Relaxed structures from a DFT study of these cases:
- H in place of one Si atom in the top plane of the Co/Si-terminated CoSi(100) surface; H sits at the side of the vacancy
- H in place of one Si atom 0.6 Å below the Co/Si-terminated CoSi(100) surface; H sits at the side of the vacancy
- H in place of one Si atom 3.0 Å below the Co/Si-terminated CoSi(100) surface; H sits at the side of the vacancy
- H in place of one Si atom 4.4 Å below the Co/Si-terminated CoSi(100) surface; H sits at the side of the vacancy

They can include metastable forms, forms that only their symmetry keeps from distorting, and reference structures, such as a clean host or a free molecule. Many lattices were held, and may come from another functional. Learned potentials proposed many of the starting structures, and made any amorphous part.

A slab (40 Co, 1 H and 39 Si atoms), relaxed in rev-vdW-DF2 with the first 24 atoms held:
80
Lattice="8.833 0 0 0 8.833 0 0 0 23.3" pbc="T T F"
Co 3.776 1.568 5.5
Co 8.193 1.568 5.5
Co 3.776 5.985 5.5
Co 8.193 5.985 5.5
Si 2.903 3.722 5.555
Si 7.319 3.722 5.555
Si 2.903 8.139 5.555
Si 7.319 8.139 5.555
Si 1.514 1.514 6.374
Si 5.93 1.514 6.374
Co 0.64 3.776 6.428
Co 5.056 3.776 6.428
Si 1.514 5.93 6.374
Si 5.93 5.93 6.374
Co 0.64 8.193 6.428
Co 5.056 8.193 6.428
Co 2.848 2.848 7.708
Co 7.265 2.848 7.708
Co 2.848 7.265 7.708
Co 7.265 7.265 7.708
Si 3.722 0.695 7.763
Si 8.139 0.695 7.763
Si 3.722 5.111 7.763
Si 8.139 5.111 7.763
Co 1.575 0.633 8.634
Co 5.995 0.632 8.631
Si 0.688 2.894 8.571
Si 5.105 2.893 8.565
Co 1.574 5.044 8.633
Co 5.995 5.044 8.633
Si 0.687 7.308 8.564
Si 5.105 7.308 8.564
Co 3.781 1.556 9.917
Co 8.194 1.559 9.922
Co 3.779 5.97 9.917
Co 8.193 5.969 9.92
Si 2.9 3.708 9.976
Si 7.326 3.708 9.982
Si 2.901 8.126 9.967
Si 7.319 8.127 9.973
Si 1.509 1.505 10.794
Si 5.934 1.504 10.785
Co 5.059 3.762 10.832
Si 1.508 5.911 10.784
Si 5.928 5.918 10.783
Co 0.637 8.174 10.827
Co 5.055 8.178 10.828
Co 0.642 3.751 10.865
Co 2.836 2.839 12.125
Co 7.258 2.834 12.139
Co 7.246 7.249 12.119
Co 2.832 7.251 12.108
Si 3.714 0.677 12.184
Si 8.156 0.688 12.196
Si 3.719 5.088 12.195
Si 8.14 5.079 12.195
Co 6.005 0.634 12.99
Co 1.57 0.655 12.995
Si 5.116 2.901 12.989
Co 1.571 5.087 13.012
Co 5.986 5.067 13.014
Si 0.684 7.328 12.987
Si 5.087 7.317 12.991
Si 0.753 2.865 13.118
Co 8.124 1.545 14.325
Co 3.776 1.605 14.261
Co 3.699 6.005 14.303
Co 8.115 5.986 14.296
Si 2.872 3.72 14.523
Si 7.311 3.728 14.533
Si 7.252 8.127 14.515
Si 2.859 8.212 14.498
Co 5.086 3.798 15.107
Co 0.657 3.924 15.128
Si 1.464 6.074 15.146
Co 0.594 8.219 15.061
Co 5.058 8.211 15.1
Si 5.89 1.584 15.153
Si 5.86 6.01 15.157
H 0.385 1.038 15.383

A slab (40 Co, 1 H and 39 Si atoms), relaxed in rev-vdW-DF2 with the first 24 atoms held:
80
Lattice="8.833 0 0 0 8.833 0 0 0 23.3" pbc="T T F"
Co 3.776 1.568 5.5
Co 8.193 1.568 5.5
Co 3.776 5.985 5.5
Co 8.193 5.985 5.5
Si 2.903 3.722 5.555
Si 7.319 3.722 5.555
Si 2.903 8.139 5.555
Si 7.319 8.139 5.555
Si 1.514 1.514 6.374
Si 5.93 1.514 6.374
Co 0.64 3.776 6.428
Co 5.056 3.776 6.428
Si 1.514 5.93 6.374
Si 5.93 5.93 6.374
Co 0.64 8.193 6.428
Co 5.056 8.193 6.428
Co 2.848 2.848 7.708
Co 7.265 2.848 7.708
Co 2.848 7.265 7.708
Co 7.265 7.265 7.708
Si 3.722 0.695 7.763
Si 8.139 0.695 7.763
Si 3.722 5.111 7.763
Si 8.139 5.111 7.763
Co 1.577 0.633 8.637
Co 5.994 0.632 8.63
Si 0.691 2.894 8.572
Si 5.103 2.893 8.565
Co 1.575 5.044 8.634
Co 5.994 5.046 8.63
Si 0.687 7.308 8.564
Si 5.104 7.308 8.564
Co 3.775 1.556 9.92
Co 8.199 1.559 9.919
Co 3.776 5.969 9.918
Co 8.198 5.966 9.919
Si 2.894 3.705 9.983
Si 7.329 3.712 9.975
Si 2.902 8.126 9.97
Si 7.319 8.124 9.97
Si 1.508 1.504 10.805
Si 5.931 1.501 10.779
Co 5.052 3.761 10.826
Si 1.511 5.91 10.789
Si 5.927 5.917 10.78
Co 0.638 8.175 10.826
Co 5.056 8.176 10.826
Co 0.646 3.75 10.87
Co 2.826 2.836 12.143
Co 7.244 2.843 12.113
Co 7.252 7.247 12.112
Co 2.834 7.259 12.113
Si 3.711 0.676 12.188
Si 8.153 0.689 12.183
Si 3.716 5.087 12.198
Si 8.143 5.076 12.203
Co 6.009 0.625 12.981
Co 1.559 0.652 13.031
Si 5.119 2.905 12.982
Co 1.575 5.082 13.011
Co 5.982 5.07 13.002
Si 0.677 7.317 12.979
Si 5.091 7.313 12.992
Si 0.746 2.867 13.142
Co 8.097 1.545 14.271
Co 3.808 1.604 14.255
Co 3.689 5.988 14.31
Co 8.11 5.985 14.3
Si 7.313 3.72 14.52
Si 7.281 8.149 14.539
Si 2.882 8.218 14.498
Si 2.84 3.69 14.623
Co 0.642 8.195 15.046
Si 5.909 1.595 15.141
Co 5.089 3.81 15.087
Si 5.86 6.018 15.14
Si 1.469 6.08 15.143
Co 5.072 8.218 15.095
Co 0.644 3.955 15.16
H 1.748 3.171 15.943

A slab (40 Co, 1 H and 39 Si atoms), relaxed in rev-vdW-DF2 with the first 24 atoms held:
80
Lattice="8.833 0 0 0 8.833 0 0 0 23.3" pbc="T T F"
Co 3.776 1.568 5.5
Co 8.193 1.568 5.5
Co 3.776 5.985 5.5
Co 8.193 5.985 5.5
Si 2.903 3.722 5.555
Si 7.319 3.722 5.555
Si 2.903 8.139 5.555
Si 7.319 8.139 5.555
Si 1.514 1.514 6.374
Si 5.93 1.514 6.374
Co 0.64 3.776 6.428
Co 5.056 3.776 6.428
Si 1.514 5.93 6.374
Si 5.93 5.93 6.374
Co 0.64 8.193 6.428
Co 5.056 8.193 6.428
Co 2.848 2.848 7.708
Co 7.265 2.848 7.708
Co 2.848 7.265 7.708
Co 7.265 7.265 7.708
Si 3.722 0.695 7.763
Si 8.139 0.695 7.763
Si 3.722 5.111 7.763
Si 8.139 5.111 7.763
Co 1.577 0.629 8.63
Co 5.994 0.631 8.635
Si 0.688 2.895 8.566
Si 5.107 2.896 8.565
Co 1.576 5.049 8.63
Co 5.994 5.048 8.634
Si 0.688 7.308 8.565
Si 5.104 7.308 8.566
Co 3.787 1.553 9.911
Co 8.191 1.56 9.919
Co 3.782 5.966 9.926
Co 8.196 5.97 9.92
Si 2.909 3.713 9.967
Si 7.316 3.709 9.985
Si 2.905 8.121 9.974
Si 7.319 8.126 9.972
Si 1.511 1.502 10.776
Si 5.928 1.508 10.794
Co 0.639 3.757 10.838
Co 5.062 3.763 10.836
Si 1.518 5.916 10.788
Si 5.925 5.918 10.795
Co 0.642 8.176 10.828
Co 5.055 8.176 10.833
Co 2.834 2.829 12.083
Co 7.237 2.84 12.146
Co 2.854 7.244 12.128
Co 7.258 7.263 12.116
Si 3.727 0.679 12.188
Si 8.143 0.688 12.184
Si 3.703 5.048 12.243
Si 8.14 5.088 12.19
Co 1.582 0.638 12.993
Co 5.992 0.649 13.013
Si 0.754 2.911 13.028
Si 5.045 2.918 13.029
Co 1.554 5.078 12.993
Co 6.002 5.067 13.014
Si 0.691 7.31 12.983
Si 5.11 7.307 12.998
Co 3.699 1.515 14.307
Co 8.146 1.559 14.301
Co 3.725 5.986 14.328
Co 8.143 5.995 14.303
Si 2.896 8.147 14.531
Si 7.321 8.164 14.521
Si 7.318 3.733 14.564
Si 1.5 1.616 15.125
Si 5.866 1.619 15.143
Co 0.659 3.792 15.08
Co 5.115 3.817 15.112
Si 1.497 6.005 15.101
Si 5.928 6.046 15.142
Co 0.685 8.213 15.086
Co 5.107 8.222 15.106
H 3.66 4.661 15.235

A slab (40 Co, 1 H and 39 Si atoms), relaxed in rev-vdW-DF2 with the first 24 atoms held:
80
Lattice="8.833 0 0 0 8.833 0 0 0 23.3" pbc="T T F"
Co 3.776 1.568 5.5
Co 8.193 1.568 5.5
Co 3.776 5.985 5.5
Co 8.193 5.985 5.5
Si 2.903 3.722 5.555
Si 7.319 3.722 5.555
Si 2.903 8.139 5.555
Si 7.319 8.139 5.555
Si 1.514 1.514 6.374
Si 5.93 1.514 6.374
Co 0.64 3.776 6.428
Co 5.056 3.776 6.428
Si 1.514 5.93 6.374
Si 5.93 5.93 6.374
Co 0.64 8.193 6.428
Co 5.056 8.193 6.428
Co 2.848 2.848 7.708
Co 7.265 2.848 7.708
Co 2.848 7.265 7.708
Co 7.265 7.265 7.708
Si 3.722 0.695 7.763
Si 8.139 0.695 7.763
Si 3.722 5.111 7.763
Si 8.139 5.111 7.763
Co 1.575 0.631 8.628
Co 5.995 0.629 8.634
Si 0.687 2.894 8.565
Si 5.107 2.894 8.562
Co 5.993 5.048 8.634
Co 1.574 5.051 8.631
Si 0.687 7.309 8.567
Si 5.104 7.308 8.567
Co 3.788 1.552 9.91
Co 8.194 1.557 9.922
Co 3.784 5.968 9.926
Co 8.194 5.968 9.923
Si 2.908 3.714 9.963
Si 7.32 3.709 9.983
Si 2.905 8.126 9.97
Si 7.318 8.123 9.975
Si 1.512 1.502 10.778
Si 5.932 1.508 10.789
Co 0.641 3.759 10.838
Co 5.062 3.765 10.826
Si 1.515 5.916 10.791
Si 5.927 5.917 10.796
Co 0.64 8.18 10.829
Co 5.055 8.178 10.836
Co 2.839 2.828 12.073
Co 7.248 2.837 12.141
Co 2.838 7.259 12.109
Co 7.254 7.252 12.123
Si 3.726 0.684 12.204
Si 8.144 0.68 12.192
Si 3.707 5.054 12.234
Si 8.143 5.084 12.202
Co 1.585 0.649 13.011
Co 5.984 0.644 13.008
Si 0.756 2.91 13.024
Si 5.062 2.894 12.992
Co 5.995 5.047 13.031
Co 1.571 5.069 13.002
Si 0.694 7.308 12.989
Si 5.109 7.308 12.996
Co 8.145 1.561 14.306
Co 3.738 6.032 14.287
Co 8.141 5.99 14.314
Co 3.724 1.567 14.374
Si 7.312 8.146 14.529
Si 2.897 8.159 14.536
Si 7.31 3.735 14.574
Si 1.486 1.601 15.137
Co 5.061 3.748 15.071
Co 0.66 3.779 15.079
Si 1.512 6 15.105
Co 0.681 8.21 15.09
Co 5.105 8.203 15.119
Si 5.92 1.559 15.15
Si 5.883 5.991 15.161
H 3.623 2.904 15.295

A slab (40 Co, 1 H and 39 Si atoms), relaxed in rev-vdW-DF2 with the first 24 atoms held:
80
Lattice="8.833 0 0 0 8.833 0 0 0 23.3" pbc="T T F"
Co 3.776 1.568 5.5
Co 8.193 1.568 5.5
Co 3.776 5.985 5.5
Co 8.193 5.985 5.5
Si 2.903 3.722 5.555
Si 7.319 3.722 5.555
Si 2.903 8.139 5.555
Si 7.319 8.139 5.555
Si 1.514 1.514 6.374
Si 5.93 1.514 6.374
Co 0.64 3.776 6.428
Co 5.056 3.776 6.428
Si 1.514 5.93 6.374
Si 5.93 5.93 6.374
Co 0.64 8.193 6.428
Co 5.056 8.193 6.428
Co 2.848 2.848 7.708
Co 7.265 2.848 7.708
Co 2.848 7.265 7.708
Co 7.265 7.265 7.708
Si 3.722 0.695 7.763
Si 8.139 0.695 7.763
Si 3.722 5.111 7.763
Si 8.139 5.111 7.763
Co 1.581 0.624 8.625
Co 5.997 0.63 8.639
Si 0.691 2.887 8.571
Si 5.114 2.894 8.562
Co 1.579 5.044 8.629
Co 5.994 5.047 8.633
Si 0.699 7.311 8.573
Si 5.101 7.314 8.57
Co 3.791 1.57 9.865
Co 8.208 1.555 9.926
Co 3.776 5.977 9.915
Co 8.191 5.972 9.916
Si 2.902 3.7 9.981
Si 7.311 3.693 9.973
Si 7.319 8.131 9.98
Si 2.937 8.185 10.05
Si 1.564 1.482 10.789
Si 5.858 1.469 10.838
Co 5.052 3.75 10.827
Co 0.639 3.759 10.831
Si 1.509 5.914 10.771
Si 5.922 5.921 10.785
Co 0.65 8.176 10.832
Co 5.074 8.165 10.819
Co 2.816 2.845 12.138
Co 7.253 2.832 12.116
Co 2.82 7.194 12.108
Co 7.24 7.252 12.127
Si 8.162 0.683 12.183
Si 3.719 5.071 12.185
Si 8.128 5.089 12.18
H 3.135 1.26 12.73
Co 6.06 0.631 13.023
Co 1.576 0.664 13.012
Si 5.084 2.841 12.964
Si 0.674 2.898 12.996
Co 1.56 5.057 13.016
Co 5.977 5.051 13.001
Si 0.694 7.321 12.987
Si 5.038 7.392 12.954
Co 3.696 1.566 14.283
Co 8.132 1.578 14.319
Co 3.717 5.976 14.289
Co 8.138 5.984 14.293
Si 2.9 8.156 14.423
Si 2.876 3.732 14.53
Si 7.295 3.739 14.518
Si 7.311 8.145 14.526
Si 5.858 1.6 15.129
Co 0.66 3.797 15.112
Co 5.076 3.79 15.079
Si 5.876 6.022 15.112
Co 0.679 8.209 15.098
Co 5.074 8.223 15.085
Si 1.45 1.598 15.167
Si 1.471 6.011 15.153

A slab (40 Co, 1 H and 39 Si atoms), relaxed in rev-vdW-DF2 with the first 24 atoms held:
80
Lattice="8.833 0 0 0 8.833 0 0 0 23.3" pbc="T T F"
Co 3.776 1.568 5.5
Co 8.193 1.568 5.5
Co 3.776 5.985 5.5
Co 8.193 5.985 5.5
Si 2.903 3.722 5.555
Si 7.319 3.722 5.555
Si 2.903 8.139 5.555
Si 7.319 8.139 5.555
Si 1.514 1.514 6.374
Si 5.93 1.514 6.374
Co 0.64 3.776 6.428
Co 5.056 3.776 6.428
Si 1.514 5.93 6.374
Si 5.93 5.93 6.374
Co 0.64 8.193 6.428
Co 5.056 8.193 6.428
Co 2.848 2.848 7.708
Co 7.265 2.848 7.708
Co 2.848 7.265 7.708
Co 7.265 7.265 7.708
Si 3.722 0.695 7.763
Si 8.139 0.695 7.763
Si 3.722 5.111 7.763
Si 8.139 5.111 7.763
Co 1.586 0.62 8.618
Co 5.987 0.628 8.622
Si 0.695 2.907 8.56
Si 5.132 2.884 8.611
Co 1.577 5.052 8.631
Co 6.001 5.053 8.627
Si 0.682 7.315 8.566
Si 5.111 7.313 8.561
Co 3.779 1.554 9.905
Co 8.261 1.574 9.894
Co 3.773 5.985 9.902
Co 8.184 5.995 9.909
Si 7.26 3.633 9.995
Si 2.916 3.707 9.968
Si 2.903 8.13 9.973
Si 7.309 8.194 9.995
H 5.347 0.919 10.189
Si 1.536 1.507 10.774
Co 0.635 3.772 10.818
Co 5.048 3.825 10.84
Si 1.507 5.929 10.775
Si 5.935 5.944 10.767
Co 0.649 8.186 10.828
Co 5.052 8.183 10.815
Si 8.084 0.721 12.116
Co 2.849 2.846 12.113
Co 7.279 2.86 12.125
Co 2.842 7.26 12.114
Co 7.256 7.271 12.116
Si 3.785 0.711 12.162
Si 3.726 5.102 12.185
Si 8.141 5.101 12.167
Si 5.15 2.841 12.911
Co 6.014 0.636 13.047
Co 1.599 0.653 12.988
Si 0.694 2.899 12.975
Co 1.577 5.075 12.999
Co 5.999 5.07 12.997
Si 0.687 7.337 12.985
Si 5.112 7.328 12.981
Co 3.734 1.573 14.299
Co 8.153 1.566 14.283
Co 3.731 5.988 14.296
Co 8.145 5.991 14.29
Si 2.902 3.737 14.497
Si 7.318 3.736 14.494
Si 2.901 8.162 14.505
Si 7.316 8.161 14.521
Si 1.479 1.599 15.136
Si 5.896 1.598 15.149
Co 0.685 3.799 15.089
Co 5.098 3.782 15.06
Si 1.474 6.015 15.142
Si 5.89 6.005 15.145
Co 0.684 8.217 15.097
Co 5.091 8.201 15.108

A slab (40 Co, 1 H and 39 Si atoms), relaxed in rev-vdW-DF2 with the first 24 atoms held:
80
Lattice="8.833 0 0 0 8.833 0 0 0 23.3" pbc="T T F"
Co 3.776 1.568 5.5
Co 8.193 1.568 5.5
Co 3.776 5.985 5.5
Co 8.193 5.985 5.5
Si 2.903 3.722 5.555
Si 7.319 3.722 5.555
Si 2.903 8.139 5.555
Si 7.319 8.139 5.555
Si 1.514 1.514 6.374
Si 5.93 1.514 6.374
Co 0.64 3.776 6.428
Co 5.056 3.776 6.428
Si 1.514 5.93 6.374
Si 5.93 5.93 6.374
Co 0.64 8.193 6.428
Co 5.056 8.193 6.428
Co 2.848 2.848 7.708
Co 7.265 2.848 7.708
Co 2.848 7.265 7.708
Co 7.265 7.265 7.708
Si 3.722 0.695 7.763
Si 8.139 0.695 7.763
Si 3.722 5.111 7.763
Si 8.139 5.111 7.763
Co 1.578 0.619 8.609
Co 5.99 0.635 8.581
Si 5.138 2.849 8.639
Si 0.694 2.908 8.558
Co 1.575 5.058 8.631
Co 5.994 5.051 8.627
Si 0.681 7.316 8.566
Si 5.111 7.337 8.571
Co 3.722 1.557 9.905
Co 8.248 1.582 9.89
Co 3.777 5.999 9.904
Co 8.177 5.997 9.905
Si 7.252 3.637 9.996
Si 2.908 3.713 9.963
Si 2.914 8.149 9.971
Si 7.292 8.201 9.979
Si 1.52 1.517 10.766
Co 0.628 3.778 10.815
Co 5.039 3.819 10.84
Si 1.502 5.937 10.772
Si 5.933 5.94 10.766
Co 0.633 8.191 10.822
Co 5.073 8.208 10.838
H 5.766 0.736 11.331
Si 3.731 0.713 12.142
Si 8.11 0.732 12.123
Co 2.837 2.858 12.112
Co 7.274 2.874 12.129
Co 2.832 7.268 12.112
Co 7.253 7.259 12.116
Si 3.717 5.11 12.18
Si 8.136 5.102 12.166
Si 5.134 2.857 12.915
Co 6.005 0.645 12.992
Co 1.575 0.661 12.989
Si 0.685 2.908 12.978
Co 1.568 5.078 12.998
Co 5.99 5.072 12.998
Si 0.68 7.336 12.982
Si 5.102 7.318 12.988
Co 3.73 1.571 14.281
Co 8.139 1.565 14.282
Co 3.72 5.988 14.298
Co 8.136 5.99 14.29
Si 2.894 3.736 14.493
Si 7.312 3.737 14.492
Si 2.893 8.166 14.5
Si 7.307 8.161 14.505
Si 1.468 1.599 15.138
Si 5.887 1.598 15.134
Co 0.677 3.8 15.093
Co 5.09 3.785 15.06
Si 1.466 6.019 15.144
Si 5.882 6.01 15.148
Co 0.675 8.219 15.095
Co 5.089 8.213 15.093
